Relaxed crystal structures

BiSnTe (P3m1), relaxed in r2SCAN+rVV10:
{"group": "P3m1", "cell": {"a": 4.422, "c": 5.54}, "sites": [["Te", "1a", 0, 0, 0], ["Sn", "1b", "1/3", "2/3", 0.3239], ["Bi", "1c", "2/3", "1/3", 0.6328]]}

SrTe3 (Pm-3n), relaxed in r2SCAN+rVV10:
{"group": "Pm-3n", "cell": {"a": 6.256}, "sites": [["Sr", "2a", 0, 0, 0], ["Te", "6c", 0.25, 0, 0.5]]}

CaTe3 (P2), no spin, relaxed in r2SCAN+rVV10:
{"group": "P2", "cell": {"a": 7.927, "b": 4.48, "c": 11.197, "beta": 89.07}, "sites": [["Ca", "1a", 0, 0, 0], ["Ca", "2e", 0.3445, 0.0036, 0.3352], ["Te", "1c", 0.5, 0.4425, 0], ["Te", "2e", 0.8502, 0.5221, 0.3328], ["Te", "1b", 0, 0.9367, 0.5], ["Te", "2e", 0.6628, 0.0295, 0.1575], ["Te", "1d", 0.5, 0.5048, 0.5], ["Te", "2e", 0.1521, 0.5015, 0.1769]]}

CaTe3 (P4/mmm), relaxed in PBEsol:
{"group": "P4/mmm", "cell": {"a": 4.454, "c": 6.362}, "sites": [["Ca", "1a", 0, 0, 0], ["Te", "1c", 0.5, 0.5, 0], ["Te", "1b", 0, 0, 0.5], ["Te", "1d", 0.5, 0.5, 0.5]]}
